Relaxed structures from a DFT study of interstitial H near the interface of amorphous Al2O3 on β-Ga2O3(-201)

They can include metastable forms and reference structures, such as a clean host or a free molecule. Learned potentials proposed many of the starting structures, and made any amorphous part.

A periodic cell (Al48Ga60HO162, charge +1), relaxed in r2SCAN:
271
Lattice="10.5862 0 0 0.3246 10.5813 0 0 0 25.3893" pbc="T T T"
Al 0.452 9.947 0.019
Ga 5.961 8.697 0.111
Ga 3.663 6.675 0.196
Ga 9.878 2.263 0.333
Ga 7.822 0.146 0.412
Ga 1.688 4.249 0.439
O 5.431 6.96 0.784
O 3.369 4.879 0.854
O 0.977 2.691 1.101
O 0.373 5.521 1.082
O 7.583 9.086 1.06
O 4.757 9.967 1.103
O 9.585 0.476 1.183
O 3.877 1.929 1.239
O 6.201 4.039 1.173
O 8.367 6.141 1.169
O 6.65 1.446 1.271
O 2.602 7.694 1.29
O 10.471 8.496 1.314
O 1.841 10.438 1.309
O 8.813 3.39 1.404
Ga 6.452 5.898 1.977
Ga 4.342 3.779 2.099
Ga 3.202 9.294 2.139
Ga 2.078 1.614 2.225
Ga 1.022 7.195 2.233
Ga 8.678 8.027 2.191
Ga 5.064 0.815 2.404
Ga 7.28 2.892 2.472
Ga 9.404 4.938 2.46
Ga 10.833 10.113 2.623
O 2.775 3.218 3.182
O 4.961 5.347 3.17
O 7.091 7.35 3.187
O 3.319 0.399 3.292
O 5.509 2.547 3.342
O 9.875 6.715 3.266
O 7.699 4.614 3.372
O 2.042 6.033 3.428
O 4.266 8.22 3.408
O 1.477 8.832 3.403
O 0.641 1.067 3.491
O 9.252 9.444 3.467
O 6.456 10.296 3.514
O 8.335 1.775 3.617
O 10.521 3.928 3.592
Ga 3.738 6.53 3.914
Ga 5.967 8.591 3.972
Ga 1.661 4.354 4.084
Ga 7.803 0.11 4.167
Ga 10.032 2.249 4.158
H 6.11 6.191 4.965
Ga 3.192 0.521 5.145
Ga 9.763 6.891 5.131
Ga 5.372 2.642 5.196
Ga 7.728 4.597 5.198
Ga 1.385 8.959 5.24
O 4.896 0.95 5.719
O 0.863 7.278 5.74
O 3.077 9.427 5.736
O 7.077 3.026 5.787
O 9.319 5.21 5.769
O 6.46 5.883 5.819
O 3.72 6.594 5.846
O 5.879 8.659 5.877
O 7.691 0.244 6.011
O 2.063 1.712 5.962
O 9.88 2.387 6.008
O 4.231 3.836 5.959
O 1.514 4.488 5.952
O 8.615 8.05 5.964
O 10.8 10.17 5.978
Ga 4.109 8.343 6.913
Ga 0.52 1.123 6.998
Ga 2.682 3.228 6.984
Ga 10.324 4.124 7.024
Ga 4.782 5.355 7.014
Ga 1.886 6.231 6.969
Ga 7.083 7.566 7.024
Ga 9.26 9.59 6.995
Ga 6.261 10.502 6.986
Ga 8.129 1.996 7.051
O 5.324 7.083 7.938
O 2.553 7.766 7.944
O 9.336 0.764 8.017
O 6.558 1.436 8.027
O 0.936 2.887 8.008
O 8.741 3.566 8.015
O 3.1 5.021 8.003
O 0.36 5.654 8.025
O 7.467 9.24 8.006
O 4.732 9.867 7.966
O 1.567 0.042 8.206
O 3.743 2.172 8.2
O 5.921 4.315 8.166
O 8.089 6.398 8.166
O 10.291 8.508 8.209
Ga 3.26 0.486 8.768
Ga 5.414 2.647 8.797
Ga 7.593 4.748 8.822
Ga 9.778 6.843 8.797
Ga 1.404 8.944 8.778
Ga 5.18 7.252 9.837
Ga 9.206 0.909 9.883
Ga 0.798 3.04 9.877
Ga 2.979 5.153 9.886
Ga 7.353 9.373 9.882
O 0.324 1.346 10.4
O 2.506 3.46 10.396
O 4.69 5.577 10.4
O 6.878 7.674 10.389
O 9.054 9.799 10.406
O 5.86 0.004 10.6
O 3.131 0.635 10.62
O 8.042 2.12 10.621
O 5.305 2.784 10.649
O 10.216 4.243 10.62
O 4.01 8.442 10.589
O 1.264 9.086 10.629
O 7.476 4.895 10.669
O 1.822 6.349 10.651
O 9.661 6.986 10.652
Ga 1.362 0.278 11.633
Ga 4.646 9.986 11.625
Ga 6.488 1.536 11.651
Ga 3.539 2.411 11.668
Ga 8.673 3.659 11.666
Ga 5.702 4.533 11.712
Ga 0.258 5.768 11.689
Ga 7.893 6.634 11.714
Ga 2.46 7.876 11.66
Ga 10.091 8.735 11.67
O 1.991 1.811 12.633
O 10.711 10.287 12.623
O 4.739 1.178 12.707
O 6.935 3.301 12.731
O 4.128 3.968 12.653
O 6.322 6.076 12.689
O 8.525 8.18 12.653
O 2.884 9.608 12.659
O 7.53 0.446 12.821
O 9.725 2.576 12.822
O 1.307 4.677 12.837
O 9.12 5.415 12.767
O 0.684 7.534 12.777
O 5.692 8.909 12.811
O 3.47 6.844 12.928
Ga 9.225 0.902 13.354
Ga 0.829 3.003 13.397
Ga 7.369 9.357 13.419
Ga 2.968 5.156 13.461
Ga 5.161 7.278 13.465
Al 2.795 9.737 14.435
Al 4.671 1.213 14.518
Al 6.889 3.384 14.536
Al 9.14 5.497 14.598
Al 0.563 7.645 14.6
O 4.456 10.152 14.926
O 6.301 1.76 14.987
O 1.3 0.256 15.135
O 8.549 3.873 15.066
O 0.192 5.974 15.105
O 9.086 0.986 15.185
O 0.743 2.927 15.221
O 5.667 4.535 15.199
O 2.168 8.238 15.151
O 3.528 2.314 15.347
O 2.884 5.057 15.264
O 8.011 6.682 15.304
O 5.333 7.379 15.305
O 7.264 9.496 15.252
O 9.986 8.76 15.39
Al 6.433 6.076 15.918
Al 1.859 1.722 16.009
Al 7.306 0.68 16.114
Al 4.065 3.901 16.096
Al 9.641 2.738 16.215
Al 5.561 9.059 16.163
Al 10.498 10.359 16.175
Al 1.357 5.158 16.445
Al 8.46 8.299 16.425
Al 2.342 8.314 16.961
O 5.643 0.137 17.054
O 0.109 1.38 17.12
O 7.969 2.26 17.062
O 10.472 4.181 17.182
O 8.722 10.204 17.232
O 1.503 6.787 17.339
O 6.744 8.082 17.331
O 3.95 9.055 17.252
O 2.644 4.171 17.425
O 6.931 5.248 17.387
O 1.04 9.463 17.447
O 2.607 1.042 17.544
O 5.091 3.519 17.66
O 9.308 7.194 17.698
Al 4.095 0.148 17.916
Al 6.971 3.406 18.088
Al 1.079 0.433 18.283
Al 8.208 5.943 18.359
Al 3.805 4.115 18.72
Al 0.324 7.422 18.684
Al 7.785 0.54 18.816
Al 10.211 4.104 18.916
O 8.459 4.254 18.986
Al 6.62 8.27 19.107
O 6.617 1.916 19.167
O 10.699 5.746 19.552
O 2.097 7.907 19.622
O 4.364 0.443 19.667
O 4.168 5.56 19.661
O 7.474 6.804 19.716
O 4.917 8.339 19.714
O 7.535 9.633 19.703
O 9.132 0.688 19.892
O 0.457 2.872 19.858
O 10.294 8.585 19.919
O 1.159 0.175 19.954
O 3.484 2.939 20.001
Al 3.601 7.174 20.111
Al 5.209 2.066 20.28
Al 1.934 3.066 20.816
Al 1.224 9.107 20.843
Al 4.403 9.712 20.793
Al 10.519 1.277 20.896
Al 9.048 9.603 20.857
O 5.81 3.721 20.975
Al 5.024 5.299 21.337
Al 0.321 5.82 21.299
Al 7.98 6.494 21.387
O 1.658 4.656 21.671
O 9.236 5.24 21.838
O 4.077 6.862 21.802
O 2.903 9.429 21.767
O 8.637 8.031 21.919
O 10.592 10.241 21.923
O 5.39 1.478 21.983
O 1.566 1.826 21.956
O 0.899 7.32 22.003
O 6.402 6.242 22.076
O 5.526 9.32 22.093
O 9.487 2.212 22.239
O 8.134 10.541 22.325
Al 6.15 0.07 22.746
Al 5.603 3.142 22.762
O 4.286 4.415 22.774
Al 5.474 7.641 22.82
Al 8.886 3.741 22.891
Al 9.252 0.647 23.206
Al 2.642 4.76 23.166
O 7.19 3.712 23.497
Al 3.092 9.413 23.551
Al 1.733 1.723 23.675
Al 0.966 7.371 23.732
Al 8.615 8.3 23.662
O 6.909 7.968 23.996
O 3.047 0.533 24.105
O 2.061 3.409 24.161
O 2.178 6.126 24.229
O 9.852 7.048 24.245
O 4.254 8.158 24.193
O 1.517 8.951 24.267
O 0.231 1.034 24.364
O 5.267 2.43 24.416
O 9.747 4.147 24.413
O 9.399 9.732 24.411
O 6.198 10.506 24.51
O 8.251 1.675 24.683
Al 4.48 0.984 25.138
Al 6.821 2.889 25.14
Al 9.562 5.663 25.29

A periodic cell (Al48Ga60HO162, net moment 1 μB), relaxed in r2SCAN:
271
Lattice="10.5862 0 0 0.3246 10.5813 0 0 0 25.3893" pbc="T T T"
Al 0.452 9.947 0.015
Ga 5.963 8.699 0.106
Ga 3.657 6.679 0.185
Ga 9.87 2.265 0.329
Ga 7.824 0.154 0.407
Ga 1.686 4.242 0.45
O 5.427 6.948 0.771
O 3.375 4.88 0.853
O 7.597 9.088 1.024
O 0.968 2.679 1.082
O 0.386 5.519 1.058
O 8.376 6.117 1.115
O 4.761 9.966 1.081
O 9.584 0.479 1.169
O 3.876 1.906 1.217
O 6.162 4.057 1.175
O 6.647 1.458 1.259
O 2.598 7.702 1.272
O 10.473 8.506 1.294
O 1.837 10.441 1.3
O 8.764 3.396 1.371
Ga 6.548 5.912 1.873
Ga 4.32 3.679 1.999
Ga 3.199 9.297 2.136
Ga 2.052 1.604 2.235
Ga 1.011 7.197 2.216
Ga 8.688 8.061 2.194
Ga 5.066 0.78 2.419
Ga 7.27 2.888 2.502
Ga 9.374 4.94 2.474
Ga 10.836 10.12 2.624
O 2.761 3.221 3.128
O 7.104 7.35 3.101
O 4.884 5.379 3.214
O 9.867 6.716 3.236
O 3.312 0.397 3.283
O 5.491 2.554 3.337
O 7.64 4.634 3.368
O 2.031 6.031 3.399
O 4.281 8.224 3.384
O 1.482 8.83 3.398
O 0.627 1.074 3.488
O 9.258 9.452 3.455
O 6.461 10.248 3.497
O 8.334 1.756 3.594
O 10.518 3.916 3.551
H 5.376 5.061 3.986
Ga 3.628 6.65 4.022
Ga 5.992 8.522 4.011
Ga 1.658 4.348 4.072
Ga 7.792 0.098 4.175
Ga 10.012 2.258 4.171
Ga 9.759 6.886 5.123
Ga 3.186 0.512 5.151
Ga 5.39 2.609 5.226
Ga 7.612 4.734 5.249
Ga 1.362 8.969 5.249
O 4.898 0.924 5.712
O 9.304 5.199 5.726
O 0.86 7.275 5.727
O 3.065 9.417 5.736
O 7.096 3.048 5.754
O 4.24 3.849 5.915
O 1.505 4.488 5.934
O 6.392 5.929 5.899
O 3.647 6.621 5.889
O 8.6 8.05 5.935
O 5.857 8.688 5.891
O 7.685 0.25 6.008
O 2.063 1.717 5.957
O 9.877 2.389 6.011
O 10.779 10.177 5.979
Ga 7.048 7.475 6.947
Ga 0.508 1.133 6.997
Ga 8.115 2.012 7.043
Ga 2.687 3.251 6.971
Ga 10.304 4.135 7.008
Ga 4.856 5.371 6.971
Ga 1.89 6.237 6.982
Ga 4.09 8.356 6.965
Ga 9.229 9.579 6.996
Ga 6.259 10.468 6.99
O 9.322 0.769 8.018
O 6.546 1.432 8.016
O 0.93 2.897 8.002
O 8.737 3.569 8.021
O 3.115 5.017 7.988
O 0.354 5.656 8.019
O 5.284 7.108 7.971
O 2.526 7.778 7.976
O 7.459 9.215 7.993
O 4.716 9.883 7.989
O 1.548 0.058 8.214
O 3.734 2.185 8.196
O 5.905 4.305 8.209
O 8.084 6.408 8.196
O 10.272 8.514 8.215
Ga 3.241 0.506 8.77
Ga 5.409 2.636 8.806
Ga 7.583 4.753 8.821
Ga 9.771 6.844 8.8
Ga 1.378 8.96 8.787
Ga 5.177 7.249 9.847
Ga 9.199 0.907 9.876
Ga 0.794 3.042 9.864
Ga 2.984 5.148 9.864
Ga 7.351 9.359 9.859
O 0.313 1.353 10.416
O 2.499 3.463 10.409
O 4.679 5.58 10.436
O 6.869 7.677 10.425
O 9.043 9.802 10.422
O 3.124 0.639 10.63
O 8.039 2.114 10.636
O 10.216 4.238 10.633
O 4.008 8.438 10.615
O 1.255 9.091 10.643
O 6.189 10.571 10.611
O 5.296 2.772 10.665
O 7.473 4.893 10.683
O 1.829 6.338 10.663
O 9.665 6.987 10.666
Ga 1.357 0.278 11.637
Ga 6.484 1.526 11.649
Ga 4.644 9.981 11.623
Ga 3.535 2.409 11.671
Ga 8.669 3.656 11.664
Ga 5.701 4.529 11.718
Ga 0.261 5.764 11.685
Ga 7.892 6.629 11.72
Ga 2.459 7.87 11.66
Ga 10.086 8.733 11.673
O 10.709 10.284 12.641
O 4.736 1.17 12.717
O 1.99 1.806 12.651
O 6.932 3.296 12.742
O 4.131 3.955 12.677
O 6.326 6.066 12.717
O 8.53 8.171 12.676
O 2.88 9.609 12.669
O 7.52 0.449 12.842
O 9.715 2.582 12.841
O 9.12 5.412 12.78
O 0.687 7.532 12.785
O 5.681 8.912 12.835
O 1.3 4.68 12.856
O 3.462 6.847 12.95
Ga 9.22 0.902 13.352
Ga 0.825 3.002 13.395
Ga 7.366 9.352 13.414
Ga 2.968 5.152 13.459
Ga 5.159 7.272 13.467
Al 2.795 9.734 14.437
Al 4.67 1.211 14.518
Al 6.886 3.381 14.536
Al 9.14 5.491 14.601
Al 0.565 7.641 14.597
O 4.452 10.154 14.946
O 6.298 1.761 15.005
O 1.298 0.247 15.149
O 8.543 3.871 15.087
O 0.19 5.973 15.119
O 9.086 0.986 15.19
O 0.742 2.921 15.225
O 5.666 4.53 15.211
O 2.168 8.236 15.158
O 2.882 5.052 15.269
O 8.014 6.676 15.318
O 5.332 7.375 15.315
O 7.265 9.492 15.256
O 3.529 2.31 15.357
O 9.99 8.755 15.396
Al 6.432 6.071 15.919
Al 1.861 1.718 16.009
Al 7.311 0.67 16.109
Al 4.065 3.898 16.096
Al 9.644 2.729 16.215
Al 5.564 9.055 16.164
Al 10.501 10.354 16.172
Al 1.359 5.155 16.443
Al 8.462 8.295 16.421
Al 2.346 8.309 16.961
O 5.652 0.129 17.067
O 0.11 1.374 17.126
O 7.976 2.243 17.086
O 10.476 4.177 17.186
O 8.729 10.196 17.23
O 1.51 6.782 17.345
O 6.75 8.079 17.334
O 3.952 9.05 17.262
O 2.645 4.169 17.432
O 6.927 5.246 17.395
O 2.609 1.038 17.548
O 1.041 9.453 17.455
O 5.093 3.512 17.666
O 9.312 7.191 17.7
Al 4.098 0.145 17.916
Al 6.972 3.404 18.092
Al 1.081 0.425 18.282
Al 8.208 5.944 18.357
Al 3.809 4.114 18.721
Al 0.328 7.424 18.679
Al 7.795 0.552 18.801
Al 10.216 4.106 18.916
O 8.463 4.257 18.988
Al 6.629 8.276 19.105
O 6.621 1.92 19.178
O 10.708 5.747 19.552
O 2.105 7.909 19.623
O 4.367 0.447 19.668
O 4.176 5.56 19.66
O 7.48 6.809 19.716
O 4.926 8.34 19.71
O 7.544 9.641 19.696
O 9.144 0.691 19.879
O 0.463 2.876 19.859
O 10.299 8.585 19.917
O 1.169 0.176 19.954
O 3.49 2.943 20.008
Al 3.61 7.176 20.107
Al 5.213 2.069 20.284
Al 1.939 3.069 20.818
Al 1.23 9.106 20.841
Al 4.41 9.712 20.789
Al 10.526 1.277 20.891
Al 9.054 9.609 20.85
O 5.819 3.723 20.98
Al 5.031 5.301 21.337
Al 0.329 5.823 21.298
Al 7.987 6.497 21.386
O 1.665 4.659 21.673
O 9.242 5.241 21.834
O 4.087 6.864 21.797
O 2.912 9.43 21.764
O 8.641 8.035 21.919
O 10.599 10.242 21.913
O 5.393 1.483 21.986
O 1.571 1.829 21.958
O 0.906 7.326 21.995
O 6.409 6.242 22.072
O 5.542 9.32 22.081
O 9.491 2.21 22.225
O 8.143 10.552 22.305
Al 6.162 0.072 22.733
Al 5.614 3.145 22.77
O 4.295 4.418 22.775
Al 5.482 7.645 22.816
Al 8.893 3.736 22.883
Al 9.26 0.645 23.2
Al 2.65 4.759 23.169
O 7.201 3.717 23.503
Al 3.098 9.419 23.548
Al 1.738 1.725 23.679
Al 0.976 7.376 23.726
Al 8.623 8.291 23.666
O 6.913 7.961 23.991
O 3.057 0.536 24.096
O 2.076 3.409 24.164
O 2.193 6.135 24.213
O 9.864 7.038 24.23
O 4.264 8.168 24.182
O 1.523 8.957 24.257
O 0.235 1.03 24.351
O 5.282 2.433 24.422
O 9.769 4.129 24.394
O 9.41 9.728 24.392
O 6.208 10.506 24.492
O 8.255 1.667 24.663
Al 4.497 0.972 25.129
Al 6.84 2.886 25.155
Al 9.588 5.644 25.27

A periodic cell (Al48Ga60HO162, charge -1), relaxed in r2SCAN:
271
Lattice="10.5862 0 0 0.3246 10.5813 0 0 0 25.3893" pbc="T T T"
Al 0.468 9.921 0.034
Ga 5.975 8.683 0.109
Ga 3.689 6.64 0.236
Ga 9.889 2.23 0.343
Ga 7.842 0.135 0.411
Ga 1.681 4.222 0.434
O 5.469 6.941 0.738
O 3.377 4.828 0.766
O 7.614 9.067 1.017
O 0.99 2.656 1.075
O 6.211 4.013 1.118
O 0.396 5.505 1.062
O 8.394 6.151 1.131
O 4.767 9.95 1.095
O 9.599 0.457 1.167
O 6.669 1.429 1.212
O 3.86 1.903 1.209
O 2.617 7.683 1.288
O 10.495 8.488 1.306
O 1.85 10.42 1.315
O 8.815 3.377 1.354
Ga 4.351 3.743 2.05
Ga 6.482 5.877 1.984
Ga 2.084 1.6 2.24
Ga 8.692 8.022 2.19
Ga 3.216 9.276 2.175
Ga 1.039 7.189 2.261
Ga 5.069 0.779 2.415
Ga 7.272 2.902 2.458
Ga 9.407 4.94 2.458
Ga 10.844 10.114 2.64
O 4.876 5.379 2.966
O 7.119 7.356 3.146
O 2.774 3.216 3.154
O 3.318 0.383 3.299
O 5.502 2.466 3.255
O 7.718 4.646 3.282
O 9.899 6.714 3.255
O 2.066 6.024 3.428
O 4.293 8.197 3.419
O 1.493 8.828 3.41
O 9.254 9.457 3.447
O 0.622 1.084 3.484
O 6.468 10.239 3.494
O 8.333 1.764 3.576
O 10.54 3.916 3.553
Ga 3.782 6.501 3.938
Ga 5.996 8.528 4.026
Ga 1.669 4.349 4.084
Ga 7.788 0.114 4.168
Ga 10.002 2.271 4.168
H 5.835 4.344 4.601
Ga 9.724 6.82 5.143
Ga 3.257 0.552 5.169
Ga 5.447 2.815 5.157
Ga 7.392 4.704 5.164
Ga 1.4 8.937 5.257
O 4.947 1.054 5.696
O 9.171 5.158 5.705
O 0.832 7.262 5.731
O 3.086 9.452 5.742
O 7.195 2.962 5.855
O 1.466 4.491 5.941
O 3.667 6.606 5.85
O 5.861 8.736 5.902
O 7.706 0.213 6.01
O 2.082 1.702 5.984
O 9.922 2.373 6.015
O 8.622 8.036 5.963
O 10.813 10.148 5.995
O 4.165 3.813 6.073
O 6.437 6.015 6.062
Ga 4.106 8.362 6.936
Ga 6.256 10.52 6.945
Ga 0.529 1.122 6.978
Ga 2.655 3.241 7.024
Ga 10.254 4.146 6.959
Ga 4.846 5.387 6.955
Ga 1.889 6.229 6.954
Ga 7.066 7.511 7
Ga 9.244 9.564 6.975
Ga 8.141 1.996 7.095
O 2.51 7.8 7.932
O 9.338 0.758 8.025
O 0.929 2.906 8.007
O 3.082 5.064 8.022
O 0.328 5.659 7.993
O 5.243 7.15 8.007
O 7.457 9.221 7.999
O 4.72 9.913 7.966
O 6.567 1.396 8.088
O 8.782 3.553 8.098
O 1.542 0.072 8.246
O 5.895 4.32 8.243
O 10.264 8.526 8.245
O 3.711 2.192 8.275
O 8.084 6.436 8.275
Ga 3.246 0.499 8.779
Ga 5.412 2.636 8.787
Ga 7.588 4.755 8.802
Ga 9.783 6.845 8.808
Ga 1.379 8.965 8.777
Ga 7.339 9.371 9.849
Ga 9.2 0.909 9.875
Ga 0.783 3.057 9.853
Ga 2.975 5.165 9.873
Ga 5.162 7.26 9.857
O 0.303 1.373 10.432
O 2.477 3.488 10.439
O 9.025 9.814 10.438
O 4.663 5.598 10.468
O 6.847 7.701 10.453
O 3.116 0.637 10.645
O 3.994 8.45 10.629
O 1.249 9.099 10.643
O 6.18 10.569 10.63
O 8.043 2.11 10.654
O 5.295 2.776 10.667
O 10.219 4.248 10.652
O 7.47 4.896 10.685
O 1.818 6.353 10.677
O 9.668 6.998 10.679
Ga 1.352 0.286 11.633
Ga 6.477 1.53 11.646
Ga 4.636 9.987 11.636
Ga 3.532 2.416 11.662
Ga 8.665 3.662 11.66
Ga 5.701 4.529 11.709
Ga 0.256 5.772 11.697
Ga 7.886 6.634 11.711
Ga 2.448 7.882 11.67
Ga 10.079 8.74 11.67
O 10.702 10.292 12.64
O 4.729 1.174 12.722
O 1.989 1.81 12.658
O 6.93 3.3 12.746
O 4.132 3.955 12.685
O 6.326 6.065 12.724
O 8.527 8.174 12.682
O 2.868 9.614 12.68
O 9.116 5.422 12.784
O 0.683 7.545 12.796
O 7.509 0.457 12.853
O 9.707 2.594 12.852
O 1.294 4.692 12.873
O 5.67 8.918 12.852
O 3.455 6.854 12.961
Ga 9.212 0.91 13.348
Ga 0.822 3.008 13.392
Ga 7.361 9.355 13.413
Ga 2.97 5.154 13.459
Ga 5.157 7.271 13.468
Al 2.787 9.739 14.444
Al 4.663 1.217 14.519
Al 6.881 3.386 14.536
Al 9.134 5.5 14.6
Al 0.56 7.646 14.603
O 6.289 1.767 15.009
O 4.443 10.161 14.951
O 8.537 3.881 15.086
O 0.183 5.979 15.123
O 1.29 0.253 15.152
O 9.082 0.989 15.189
O 0.737 2.927 15.225
O 5.662 4.535 15.216
O 2.162 8.242 15.166
O 2.88 5.056 15.271
O 8.01 6.682 15.323
O 5.328 7.376 15.318
O 7.26 9.495 15.258
O 3.522 2.314 15.36
O 9.984 8.759 15.401
Al 6.429 6.075 15.925
Al 1.853 1.724 16.012
Al 7.304 0.677 16.112
Al 4.061 3.901 16.098
Al 9.638 2.737 16.213
Al 5.56 9.058 16.164
Al 10.498 10.361 16.171
Al 1.355 5.156 16.442
Al 8.457 8.297 16.424
Al 2.338 8.312 16.971
O 5.642 0.13 17.064
O 0.104 1.381 17.127
O 7.971 2.256 17.072
O 10.473 4.18 17.187
O 8.721 10.203 17.233
O 1.503 6.782 17.344
O 6.747 8.082 17.337
O 3.946 9.05 17.26
O 2.642 4.168 17.431
O 6.924 5.248 17.398
O 2.602 1.039 17.547
O 1.036 9.461 17.452
O 5.09 3.51 17.665
O 9.308 7.19 17.702
Al 4.089 0.142 17.914
Al 6.97 3.402 18.093
Al 1.072 0.43 18.287
Al 8.208 5.941 18.362
Al 3.805 4.108 18.723
Al 0.326 7.417 18.686
Al 7.795 0.538 18.812
Al 10.216 4.101 18.919
O 8.462 4.252 18.985
Al 6.625 8.271 19.111
O 6.622 1.909 19.167
O 10.706 5.743 19.553
O 2.104 7.903 19.614
O 4.363 0.439 19.662
O 4.171 5.556 19.652
O 7.479 6.805 19.718
O 4.92 8.336 19.701
O 7.545 9.632 19.7
O 9.15 0.686 19.878
O 0.467 2.869 19.853
O 10.299 8.582 19.915
O 1.17 0.165 19.954
O 3.483 2.932 20
Al 3.607 7.171 20.108
Al 5.211 2.059 20.275
Al 1.938 3.064 20.823
Al 1.229 9.095 20.85
Al 4.41 9.707 20.791
Al 10.53 1.267 20.902
Al 9.056 9.602 20.864
O 5.812 3.714 20.959
Al 5.028 5.291 21.335
Al 0.327 5.818 21.303
Al 7.986 6.492 21.392
O 1.666 4.656 21.667
O 9.24 5.233 21.82
O 4.089 6.854 21.79
O 2.915 9.418 21.763
O 1.575 1.812 21.949
O 8.649 8.027 21.917
O 10.601 10.232 21.913
O 5.397 1.465 21.966
O 0.908 7.327 21.989
O 6.407 6.23 22.07
O 5.553 9.306 22.064
O 9.503 2.203 22.222
O 8.146 10.548 22.305
Al 6.161 0.059 22.738
Al 5.612 3.125 22.759
O 4.289 4.397 22.757
Al 5.484 7.638 22.823
Al 8.898 3.728 22.886
Al 9.26 0.642 23.215
Al 2.65 4.751 23.175
O 7.201 3.687 23.476
Al 3.106 9.402 23.556
Al 1.741 1.707 23.675
Al 0.985 7.365 23.727
Al 8.632 8.28 23.671
O 6.924 7.96 23.973
O 3.059 0.522 24.09
O 2.053 3.394 24.138
O 2.193 6.13 24.201
O 9.873 7.034 24.224
O 4.27 8.158 24.171
O 1.529 8.945 24.257
O 0.245 1.012 24.351
O 5.281 2.402 24.394
O 9.771 4.157 24.375
O 9.422 9.714 24.392
O 6.189 10.481 24.485
O 8.278 1.647 24.642
Al 4.492 0.962 25.142
Al 6.836 2.856 25.141
Al 9.585 5.651 25.283
